Relaxed structures: Fm-3m Ag(110) on R3m KNO3(11-20)

9 cells of Ag(110) on 4 of KNO3(11-20), with [1-11] along [2-201]; the film is strained by +0.8% and −3.3% in the plane and +1.2% along its normal. The learned potential PET-MAD placed the film on the substrate, for up to three pairs of terminations. DFT then relaxed up to 6 Å on each side of the interface, with the rest of the substrate held and the rest of the film rigid, and the same atoms of each slab alone.

The interface (Ag72K28N28O84), relaxed in r2SCAN+rVV10:
212
Lattice="-2.9173 6.1993 0 -13.7624 -6.1993 0 0 0 44.8" pbc="T T F"
O -14.652 -1.62 7.178
O -10.482 -1.621 7.178
O -6.312 -1.621 7.178
O -5.06 4.579 7.178
O -13.977 -3.498 8.031
O -9.807 -3.498 8.031
K -12.563 0.008 8.039
K -8.393 0.008 8.039
K -4.223 0.008 8.039
K -0.053 0.008 8.039
O -8.554 2.702 8.031
O -4.384 2.702 8.031
N -14.672 -2.465 8.101
N -10.502 -2.465 8.101
N -6.332 -2.465 8.101
N -5.079 3.734 8.101
O -15.371 -2.249 9.125
O -11.201 -2.249 9.125
O -7.031 -2.249 9.125
O -5.778 3.95 9.125
O -14.733 0.816 9.689
O -10.563 0.816 9.689
O -6.394 0.816 9.689
O -2.224 0.816 9.689
K -13.19 -3.166 10.771
K -9.02 -3.166 10.771
O -13.301 -0.415 10.753
O -9.131 -0.415 10.753
O -4.961 -0.415 10.753
N -14.262 0.388 10.766
N -10.092 0.388 10.766
N -5.922 0.388 10.766
N -1.752 0.388 10.766
K -7.767 3.033 10.771
K -3.597 3.033 10.771
O -3.709 5.784 10.753
O -14.718 0.8 11.857
O -10.548 0.8 11.857
O -6.378 0.8 11.857
O -2.208 0.8 11.857
O -15.339 -2.277 12.429
O -11.169 -2.277 12.429
O -6.999 -2.277 12.429
O -5.747 3.922 12.429
O -13.915 -3.523 13.521
O -9.745 -3.523 13.521
N -14.875 -2.703 13.521
N -10.705 -2.703 13.521
N -6.535 -2.703 13.521
K -12.569 -0.068 13.521
K -8.4 -0.068 13.521
K -4.23 -0.068 13.521
O -8.493 2.677 13.521
O -4.323 2.677 13.521
N -5.282 3.496 13.521
K -2.977 6.131 13.521
O -15.339 -2.277 14.614
O -11.169 -2.277 14.614
O -6.999 -2.277 14.614
O -5.747 3.922 14.614
O -14.713 0.823 15.147
O -10.543 0.823 15.147
O -6.373 0.823 15.147
O -2.203 0.823 15.147
K -13.196 -3.168 16.239
K -9.026 -3.168 16.239
O -13.289 -0.423 16.239
O -9.119 -0.423 16.239
O -4.949 -0.423 16.239
N -14.248 0.396 16.239
N -10.078 0.396 16.239
N -5.908 0.396 16.239
N -1.738 0.396 16.239
K -7.773 3.031 16.239
K -3.603 3.031 16.239
O -3.697 5.776 16.239
O -14.713 0.823 17.332
O -10.543 0.823 17.332
O -6.373 0.823 17.332
O -2.203 0.823 17.332
O -15.339 -2.277 17.866
O -11.169 -2.277 17.866
O -6.999 -2.277 17.866
O -5.747 3.922 17.866
O -13.915 -3.523 18.958
O -9.745 -3.523 18.958
N -14.875 -2.703 18.958
N -10.705 -2.703 18.958
N -6.535 -2.703 18.958
K -12.569 -0.068 18.958
K -8.4 -0.068 18.958
K -4.23 -0.068 18.958
O -8.493 2.677 18.958
O -4.323 2.677 18.958
N -5.282 3.496 18.958
K -2.977 6.131 18.958
O -15.339 -2.277 20.05
O -11.169 -2.277 20.05
O -6.999 -2.277 20.05
O -5.747 3.922 20.05
O -14.714 0.816 20.599
O -10.55 0.827 20.597
O -6.351 0.803 20.612
O -2.187 0.784 20.598
K -13.202 -3.138 21.719
K -9.057 -3.127 21.708
O -13.292 -0.382 21.723
O -9.131 -0.369 21.727
O -4.948 -0.423 21.733
N -14.245 0.432 21.696
N -5.89 0.405 21.71
N -1.71 0.399 21.692
N -10.077 0.453 21.696
K -7.766 3.038 21.674
K -3.575 3.028 21.671
O -3.671 5.79 21.712
O -11.778 -5.298 22.768
O -10.519 0.938 22.764
O -6.339 0.871 22.781
O -2.162 0.862 22.766
O -15.347 -2.249 23.346
O -7.116 -2.189 23.33
O -5.715 3.982 23.257
O -11.239 -2.219 23.377
N -6.331 -2.327 24.296
O -4.331 2.702 24.341
N -5.036 3.724 24.28
K -13.787 -6.065 24.446
N -14.641 -2.344 24.379
N -10.486 -2.321 24.376
K -12.5 0.198 24.44
O -8.469 2.903 24.361
K -4.119 0.053 24.46
K -8.32 0.227 24.463
O -13.977 -3.373 24.613
O -9.819 -3.352 24.579
O -14.605 -1.371 25.187
O -6.322 -1.449 25.21
O -10.408 -1.345 25.18
O -5.057 4.538 25.252
Ag -5.761 -2.014 27.548
Ag -4.644 3.501 27.526
Ag -10.352 -4.111 27.573
Ag -14.368 -3.423 27.553
Ag -9.796 -1.342 27.574
Ag -13.827 -0.66 27.616
Ag -9.247 1.433 27.625
Ag -1.179 0.066 27.672
Ag -5.223 0.766 27.651
Ag -11.536 0.387 28.945
Ag -2.925 1.789 28.947
Ag -12.633 -5.122 28.956
Ag -8.064 -3.048 28.968
Ag -12.081 -2.376 28.974
Ag -3.481 -0.978 28.97
Ag -7.512 -0.293 28.957
Ag -6.955 2.479 28.958
Ag -2.354 4.515 28.975
Ag -5.77 -2.01 30.45
Ag -4.655 3.5 30.447
Ag -10.344 -4.083 30.475
Ag -14.376 -3.396 30.462
Ag -9.796 -1.326 30.458
Ag -13.822 -0.644 30.481
Ag -1.18 0.051 30.503
Ag -5.215 0.745 30.498
Ag -9.242 1.431 30.491
Ag -12.64 -5.113 31.898
Ag -8.058 -3.044 31.907
Ag -12.083 -2.361 31.909
Ag -3.469 -0.981 31.907
Ag -7.5 -0.292 31.903
Ag -11.528 0.395 31.899
Ag -2.917 1.78 31.896
Ag -6.948 2.469 31.901
Ag -2.352 4.527 31.909
Ag -10.349 -4.079 33.37
Ag -14.38 -3.391 33.37
Ag -5.762 -2.013 33.37
Ag -9.793 -1.324 33.37
Ag -13.823 -0.635 33.37
Ag -1.174 0.054 33.37
Ag -5.205 0.742 33.37
Ag -9.236 1.431 33.37
Ag -4.648 3.498 33.37
Ag -12.642 -5.106 34.813
Ag -8.054 -3.039 34.813
Ag -12.085 -2.35 34.813
Ag -3.467 -0.973 34.813
Ag -7.498 -0.284 34.813
Ag -11.528 0.405 34.813
Ag -2.91 1.782 34.813
Ag -6.941 2.471 34.813
Ag -2.353 4.538 34.813
Ag -10.351 -4.077 36.318
Ag -14.381 -3.388 36.318
Ag -5.763 -2.01 36.318
Ag -9.794 -1.321 36.318
Ag -13.825 -0.632 36.318
Ag -1.176 0.056 36.318
Ag -5.206 0.745 36.318
Ag -9.237 1.434 36.318
Ag -4.65 3.5 36.318
Ag -12.646 -5.111 37.666
Ag -8.059 -3.044 37.666
Ag -12.09 -2.355 37.666
Ag -3.471 -0.978 37.666
Ag -7.502 -0.289 37.666
Ag -11.533 0.4 37.666
Ag -2.915 1.777 37.666
Ag -6.945 2.466 37.666
Ag -2.358 4.533 37.666

The strained slab of Fm-3m Ag(110) alone (Ag72), relaxed in r2SCAN+rVV10:
72
Lattice="-2.9173 6.1993 0 -13.7624 -6.1993 0 0 0 24" pbc="T T F"
Ag -10.33 -4.077 6.951
Ag -14.363 -3.388 6.951
Ag -5.742 -2.011 6.95
Ag -9.775 -1.322 6.951
Ag -13.804 -0.633 6.951
Ag -1.159 0.057 6.951
Ag -5.184 0.744 6.95
Ag -9.219 1.434 6.95
Ag -4.629 3.5 6.95
Ag -12.625 -5.11 8.318
Ag -8.037 -3.043 8.319
Ag -12.068 -2.355 8.319
Ag -3.449 -0.978 8.321
Ag -7.48 -0.288 8.317
Ag -11.51 0.4 8.321
Ag -2.894 1.778 8.322
Ag -6.923 2.466 8.318
Ag -2.337 4.534 8.319
Ag -10.33 -4.077 9.838
Ag -14.361 -3.388 9.838
Ag -5.743 -2.012 9.837
Ag -9.773 -1.323 9.839
Ag -13.804 -0.633 9.838
Ag -1.155 0.056 9.839
Ag -5.187 0.744 9.838
Ag -9.216 1.432 9.838
Ag -4.629 3.5 9.839
Ag -12.624 -5.112 11.266
Ag -8.036 -3.046 11.266
Ag -12.067 -2.357 11.266
Ag -3.45 -0.979 11.266
Ag -7.479 -0.29 11.266
Ag -11.511 0.399 11.266
Ag -2.893 1.776 11.267
Ag -6.923 2.465 11.266
Ag -2.335 4.532 11.266
Ag -10.331 -4.081 12.736
Ag -14.361 -3.392 12.736
Ag -5.743 -2.014 12.736
Ag -9.774 -1.325 12.736
Ag -13.805 -0.637 12.736
Ag -1.156 0.052 12.736
Ag -5.186 0.741 12.736
Ag -9.217 1.43 12.736
Ag -4.63 3.496 12.736
Ag -12.623 -5.107 14.18
Ag -8.036 -3.041 14.18
Ag -12.067 -2.352 14.18
Ag -3.448 -0.974 14.18
Ag -7.479 -0.285 14.18
Ag -11.51 0.403 14.18
Ag -2.892 1.781 14.18
Ag -6.922 2.47 14.18
Ag -2.335 4.536 14.18
Ag -10.332 -4.078 15.685
Ag -14.363 -3.389 15.685
Ag -5.744 -2.011 15.685
Ag -9.775 -1.323 15.685
Ag -13.806 -0.634 15.685
Ag -1.157 0.055 15.685
Ag -5.188 0.744 15.685
Ag -9.218 1.433 15.685
Ag -4.631 3.499 15.685
Ag -12.628 -5.112 17.033
Ag -8.04 -3.045 17.033
Ag -12.071 -2.357 17.033
Ag -3.453 -0.979 17.033
Ag -7.483 -0.29 17.033
Ag -11.514 0.399 17.033
Ag -2.896 1.776 17.033
Ag -6.927 2.465 17.033
Ag -2.339 4.532 17.033
